Relaxed structures from a DFT study of one Cu atom on free-standing monolayer 1H-TaS2 with one S vacancy in the upper face

They can include metastable forms and reference structures, such as a clean host or a free molecule. Learned potentials proposed many of the starting structures, and made any amorphous part.

A slab (CuS31Ta16), relaxed in rev-vdW-DF2:
48
Lattice="13.3021 0 0 -6.6511 11.52 0 0 0 17" pbc="T T F"
S 1.678 2.934 6.341
S -3.273 11.511 6.343
S 6.648 0.015 6.447
S 9.919 0 6.38
S -1.687 2.926 6.354
S 5.006 2.898 6.388
S 8.287 2.897 6.396
S -0.003 5.75 6.398
S 6.646 5.737 6.394
S 3.337 5.754 6.448
S -4.961 8.603 6.35
S -1.671 8.64 6.401
S 1.666 8.64 6.439
S 4.953 8.602 6.378
S 9.966 5.758 6.45
S 0.003 0.013 7.01
Ta 1.92 1.104 7.905
Ta 11.417 1.11 7.924
Ta 0.006 3.826 7.949
Ta 6.676 9.34 7.916
Ta -3.324 9.61 7.95
Ta 3.331 9.609 7.937
Ta 4.963 1.019 7.975
Ta 8.319 1.014 7.987
Ta 3.353 3.788 7.977
Ta 6.642 3.839 7.978
Ta 9.935 3.792 7.984
Ta -1.634 6.727 7.975
Ta 1.646 6.7 7.977
Ta 5.038 6.708 7.986
Ta 8.252 6.71 7.982
Ta -0.018 9.595 7.976
S 6.641 0.009 9.522
S -1.635 2.887 9.547
S 1.632 2.87 9.547
S -0.005 5.726 9.539
S 3.329 5.752 9.522
S 9.972 5.762 9.512
S -1.692 8.65 9.535
S -4.971 8.668 9.543
S -3.346 11.504 9.543
S 9.984 0.046 9.583
S 4.995 2.891 9.568
S 8.288 2.9 9.571
S 6.65 5.737 9.571
S 1.609 8.608 9.564
S 5.031 8.637 9.578
Cu 3.286 9.58 10.659

A slab (CuS31Ta16), relaxed in rev-vdW-DF2:
48
Lattice="13.3021 0 0 -6.6511 11.52 0 0 0 17" pbc="T T F"
Cu 11.643 0.959 6.42
S 6.644 0.006 7.448
S 1.677 2.929 7.36
S 5.004 2.897 7.389
S 8.293 2.892 7.381
S -1.651 2.99 7.357
S 6.644 5.738 7.389
S 0.017 5.756 7.422
S 9.968 5.763 7.448
S -4.957 8.612 7.362
S -1.664 8.64 7.42
S 1.674 8.627 7.422
S 4.952 8.602 7.36
S -3.287 11.507 7.363
S 3.237 11.456 7.358
S 3.335 5.754 7.456
S 13.288 0.009 8.031
Ta 1.913 1.103 8.94
Ta 6.653 9.311 8.938
Ta 4.966 1.021 8.978
Ta 8.334 1.016 8.976
Ta 11.376 1.112 9.047
Ta 0.022 3.845 8.978
Ta 3.349 3.79 8.983
Ta 6.654 3.838 8.966
Ta 9.939 3.794 8.976
Ta -1.636 6.719 8.99
Ta 1.651 6.726 9.002
Ta 5.043 6.724 8.983
Ta 8.251 6.708 8.978
Ta -3.326 9.6 8.966
Ta 0.014 9.578 8.991
Ta 3.332 9.578 8.977
S 6.648 0.011 10.514
S 3.341 5.751 10.524
S 9.966 5.757 10.514
S -1.677 8.648 10.546
S -1.641 2.914 10.58
S 1.643 2.873 10.572
S 5.008 2.893 10.562
S 8.294 2.891 10.558
S 0.003 5.742 10.562
S 6.649 5.736 10.562
S 1.68 8.647 10.562
S -4.974 8.657 10.555
S 4.985 8.66 10.571
S -3.333 11.499 10.556
S 3.307 11.484 10.58

A slab (CuS31Ta16), relaxed in rev-vdW-DF2:
48
Lattice="13.3021 0 0 -6.6511 11.52 0 0 0 17" pbc="T T F"
Cu 3.287 9.585 6.355
S 9.924 0.054 7.411
S -1.676 2.937 7.438
S 1.671 2.927 7.432
S -4.946 8.605 7.437
S 5.004 8.579 7.41
S -3.282 11.508 7.435
S 6.644 0.013 7.517
S 5.003 2.895 7.466
S 8.283 2.904 7.467
S -0.002 5.743 7.49
S 6.651 5.73 7.466
S 3.333 5.752 7.519
S 9.971 5.76 7.528
S -1.676 8.644 7.493
S 1.611 8.609 7.472
S 13.293 0.003 8.107
Ta 1.911 1.099 8.999
Ta 11.409 1.124 9.014
Ta 0.004 3.827 9.045
Ta 6.685 9.325 9.01
Ta -3.324 9.608 9.047
Ta 4.963 1.018 9.055
Ta 8.321 1.017 9.053
Ta 3.352 3.788 9.057
Ta 6.639 3.837 9.056
Ta 9.933 3.795 9.056
Ta -1.637 6.727 9.065
Ta 1.649 6.702 9.064
Ta 5.042 6.71 9.053
Ta 8.255 6.708 9.056
Ta -0.016 9.598 9.062
Ta 3.33 9.608 9.071
S 6.644 0.015 10.592
S -1.647 2.888 10.639
S 1.637 2.874 10.635
S 4.997 2.892 10.645
S 8.291 2.894 10.643
S 0 5.737 10.629
S 6.647 5.743 10.644
S 3.336 5.753 10.592
S 9.968 5.759 10.593
S -1.679 8.648 10.626
S 1.676 8.647 10.594
S -4.974 8.657 10.638
S 4.982 8.661 10.616
S -3.34 11.506 10.632
S 3.328 11.513 10.618

A slab (CuS31Ta16), relaxed in rev-vdW-DF2:
48
Lattice="13.3021 0 0 -6.6511 11.52 0 0 0 17" pbc="T T F"
Cu 5.165 10.665 6.675
S 9.811 0.034 6.909
S 4.932 8.483 6.905
S -1.673 2.947 7.04
S -4.933 8.601 7.039
S 3.36 0.007 7.107
S 6.621 0.015 7.14
S 1.682 2.912 7.104
S 5.001 2.893 7.103
S 8.273 2.905 7.087
S -0.002 5.739 7.102
S 3.32 5.733 7.141
S 6.647 5.716 7.087
S 9.969 5.758 7.14
S -1.679 8.646 7.106
S 1.634 8.622 7.059
S 0.08 0.047 7.961
Ta 11.325 1.118 8.588
Ta 6.629 9.251 8.581
Ta 3.278 9.578 8.582
Ta 4.981 1.025 8.703
Ta 8.31 1.016 8.668
Ta -0.005 3.841 8.666
Ta 3.372 3.805 8.704
Ta 6.649 3.841 8.683
Ta 9.931 3.797 8.666
Ta -1.637 6.728 8.671
Ta 1.646 6.733 8.667
Ta 5.032 6.695 8.67
Ta 8.252 6.702 8.665
Ta -3.318 9.596 8.666
Ta 0.009 9.585 8.664
Ta 1.995 1.155 8.766
S 6.659 -0.001 10.218
S -1.643 2.855 10.234
S -0.002 5.745 10.238
S 3.327 5.773 10.22
S 9.968 5.758 10.204
S -1.673 8.643 10.233
S -5.003 8.674 10.229
S 1.69 8.656 10.211
S 4.943 8.665 10.188
S 3.318 11.474 10.189
S 1.634 2.937 10.325
S 5.014 2.9 10.29
S 8.299 2.883 10.26
S 6.641 5.75 10.262
S -3.292 11.473 10.322

A slab (CuS31Ta16), relaxed in rev-vdW-DF2:
48
Lattice="13.3021 0 0 -6.6511 11.52 0 0 0 17" pbc="T T F"
S -1.656 2.909 6.849
S -4.966 8.633 6.85
S 4.959 8.63 6.849
S 3.303 11.5 6.849
S 13.297 0.003 6.928
S 1.657 2.909 6.85
S 4.994 2.889 6.907
S 8.297 2.89 6.911
S 6.645 5.75 6.907
S 0.002 5.763 6.889
S -1.665 8.641 6.895
S 1.661 8.637 6.889
S -3.309 11.504 6.85
S 6.648 0.005 6.954
S 3.327 5.759 6.951
S 9.97 5.76 6.954
Ta 1.724 1.003 8.363
Ta 11.563 1.004 8.366
Ta 0.001 3.841 8.444
Ta 6.644 9.524 8.361
Ta -3.33 9.602 8.442
Ta 3.325 9.598 8.444
Ta 4.941 0.985 8.473
Ta 8.366 0.98 8.474
Ta 3.318 3.796 8.477
Ta 6.644 3.844 8.483
Ta 9.986 3.785 8.474
Ta -1.614 6.737 8.476
Ta 1.623 6.743 8.479
Ta 5.023 6.747 8.477
Ta 8.269 6.748 8.473
Ta 0.009 9.549 8.477
S 6.648 0.007 10.001
S -1.619 2.837 10.017
S 1.618 2.836 10.016
S 8.307 2.884 10.047
S 0 5.732 10.049
S 3.327 5.759 10.01
S 9.969 5.759 10
S -5.01 8.701 10.011
S -1.692 8.656 10.039
S 1.687 8.654 10.048
S 5.004 8.701 10.015
S -3.389 11.508 10.012
S 3.385 11.503 10.017
S 4.987 2.883 10.054
S 6.647 5.76 10.054
Cu 13.299 -0.001 10.151

A slab (S31Ta16), relaxed in rev-vdW-DF2:
47
Lattice="13.3021 0 0 -6.6511 11.52 0 0 0 17" pbc="T T F"
S -1.681 2.929 6.903
S 1.672 2.933 6.891
S 5.005 2.9 6.929
S 8.282 2.898 6.93
S 6.642 5.736 6.929
S -0.002 5.75 6.948
S -4.957 8.606 6.894
S -1.673 8.646 6.948
S 1.67 8.647 6.949
S 4.947 8.605 6.892
S -3.28 11.51 6.894
S 3.274 11.511 6.904
S 6.648 0.006 6.992
S 3.322 5.762 6.99
S 9.97 5.76 6.992
S 13.297 0.003 7.62
Ta 4.968 1.02 8.518
Ta 8.331 1.023 8.521
Ta 1.921 1.114 8.459
Ta 11.374 1.113 8.479
Ta 0 3.834 8.503
Ta 3.358 3.8 8.52
Ta 6.644 3.844 8.518
Ta 9.93 3.794 8.521
Ta -1.637 6.733 8.522
Ta 1.634 6.737 8.524
Ta 5.04 6.711 8.52
Ta 8.252 6.708 8.518
Ta 6.647 9.3 8.46
Ta -3.326 9.6 8.499
Ta 0.001 9.571 8.522
Ta 3.33 9.602 8.503
S 6.646 0.006 10.051
S -1.645 2.889 10.098
S 1.637 2.88 10.095
S 4.998 2.895 10.109
S 8.287 2.895 10.109
S -0.003 5.738 10.087
S 6.643 5.743 10.109
S 3.322 5.762 10.055
S 9.969 5.762 10.051
S -4.982 8.663 10.088
S -1.685 8.653 10.083
S 1.68 8.654 10.087
S 4.975 8.662 10.095
S -3.342 11.503 10.088
S 3.326 11.5 10.098
